Relaxed structures from a DFT study of the reaction SiH4(g) → SiH3* + H* (dissociative adsorption) at two bonded surface atoms (bare Ge and bare Ge) on otherwise H-covered Ge(110)

They can include metastable forms and reference structures, such as a clean host or a free molecule. Learned potentials proposed many of the starting structures, and made any amorphous part.

A slab (Ge60H26Si), relaxed in r2SCAN+rVV10 with the first 24 atoms held:
87
Lattice="12.0007 0 0 0 11.3144 0 0 0 25" pbc="T T F"
H 0 0.889 6
H 4 0.889 6
H 8.001 0.889 6
H 2 3.354 6
H 6 3.354 6
H 10.001 3.354 6
H 0 6.546 6
H 4 6.546 6
H 8.001 6.546 6
H 2 9.011 6
H 6 9.011 6
H 10.001 9.011 6
Ge 0 0 7.257
Ge 4 0 7.257
Ge 8.001 0 7.257
Ge 2 4.243 7.257
Ge 6 4.243 7.257
Ge 10.001 4.243 7.257
Ge 0 5.657 7.257
Ge 4 5.657 7.257
Ge 8.001 5.657 7.257
Ge 2 9.9 7.257
Ge 6 9.9 7.257
Ge 10.001 9.9 7.257
Ge 4.006 1.414 9.236
Ge 7.993 1.412 9.241
Ge 11.997 1.414 9.237
Ge 2 2.817 9.225
Ge 6 2.833 9.238
Ge 9.997 2.826 9.238
Ge 0.001 7.078 9.23
Ge 4.003 7.072 9.244
Ge 8.002 7.073 9.237
Ge 2.004 8.485 9.236
Ge 6.002 8.484 9.237
Ge 10 8.489 9.238
Ge 0.009 0.002 11.232
Ge 7.99 0 11.24
Ge 5.997 4.245 11.229
Ge 9.997 4.248 11.224
Ge 2.008 4.259 11.196
Ge 7.996 5.663 11.231
Ge 11.999 5.663 11.22
Ge 2.009 9.899 11.229
Ge 5.995 9.876 11.244
Ge 9.998 9.911 11.226
Ge 4.01 11.31 11.226
Ge 4.005 5.673 11.255
Ge 4.035 1.416 13.214
Ge 7.99 1.428 13.228
Ge 11.998 1.425 13.226
Ge 2.024 2.809 13.186
Ge 10.001 2.833 13.215
Ge 6.006 2.868 13.243
Ge 7.995 7.062 13.235
Ge 11.996 7.11 13.19
Ge 5.97 8.447 13.242
Ge 2.019 8.485 13.221
Ge 9.977 8.497 13.215
Ge 3.963 6.993 13.327
Ge 2.203 4.573 14.863
Ge 5.926 4.322 15.202
Ge 10.023 4.263 15.182
Ge 0.029 5.649 15.15
Ge 7.998 5.621 15.2
Ge 1.996 9.918 15.193
Ge 5.998 9.906 15.196
Ge 9.991 9.922 15.188
Ge 4.001 11.298 15.187
Ge 7.991 11.305 15.193
Ge 11.996 11.301 15.191
Ge 4.076 5.946 15.647
H 4.008 0.887 16.441
H 11.982 0.881 16.448
H 1.981 3.043 16.36
H 6.049 3.366 16.413
H 10.07 3.374 16.441
H 0.094 6.539 16.407
H 8.039 6.54 16.439
H 10.003 9.026 16.443
H 7.984 0.875 16.456
H 1.995 9.027 16.451
H 5.997 9.037 16.468
Si 2.271 3.119 17.844
H 3.723 3.348 18.002
H 1.849 1.828 18.438
H 1.482 4.248 18.387
